Relaxed structures: ReSeTe

Films of ReSeTe were cut with (001) or (110) faces. Each has the bulk's composition, and bare surfaces. Indices refer to the conventional cell of the ordered crystal (F-43m). The in-plane lattice was held at the bulk's, and all atoms relaxed.

The (110) surface of ReSeTe (F-43m), 9.0 Å film, relaxed in r2SCAN:
30
Lattice="10.2891 0 0 0 7.2755 0 0 0 20.1902" pbc="T T F"
Se 4.016 1.919 6.184
Se 4.016 5.356 6.184
Te 8.782 1.708 6.408
Te 8.782 5.567 6.408
Re 6.293 2.435 6.674
Re 6.293 4.84 6.674
Re 4.064 3.638 7.925
Se 1.358 0 8.105
Te 1.282 3.638 8.287
Te 6.493 0 8.353
Re 9.256 0 8.67
Se 6.392 3.638 8.677
Re 0.985 1.417 10.095
Te 3.695 1.873 10.095
Se 8.901 1.945 10.095
Se 8.901 5.331 10.095
Te 3.695 5.402 10.095
Re 0.985 5.859 10.095
Re 9.256 0 11.52
Se 6.392 3.638 11.513
Te 6.493 0 11.838
Te 1.282 3.638 11.903
Se 1.358 0 12.085
Re 4.064 3.638 12.266
Re 6.293 2.435 13.517
Re 6.293 4.84 13.517
Te 8.782 1.708 13.782
Te 8.782 5.567 13.782
Se 4.016 1.919 14.006
Se 4.016 5.356 14.006

The (110) surface of ReSeTe (F-43m), 9.0 Å film, relaxed in PBEsol:
30
Lattice="10.1685 0 0 0 7.1902 0 0 0 20.1902" pbc="T T F"
Se 3.936 1.88 6.211
Se 3.936 5.31 6.211
Te 8.706 1.699 6.459
Te 8.706 5.491 6.459
Re 6.212 2.387 6.695
Re 6.212 4.803 6.695
Re 4.014 3.595 7.949
Se 1.367 0 8.105
Te 1.26 3.595 8.31
Te 6.398 0 8.357
Re 9.148 0 8.679
Se 6.344 3.595 8.694
Re 0.978 1.405 10.095
Te 3.673 1.845 10.095
Se 8.774 1.947 10.095
Se 8.774 5.243 10.095
Te 3.673 5.345 10.095
Re 0.978 5.785 10.095
Re 9.148 0 11.511
Se 6.344 3.595 11.496
Te 6.398 0 11.833
Te 1.26 3.595 11.88
Se 1.367 0 12.085
Re 4.014 3.595 12.241
Re 6.212 2.387 13.496
Re 6.212 4.803 13.496
Te 8.706 1.699 13.731
Te 8.706 5.491 13.731
Se 3.936 1.88 13.979
Se 3.936 5.31 13.979
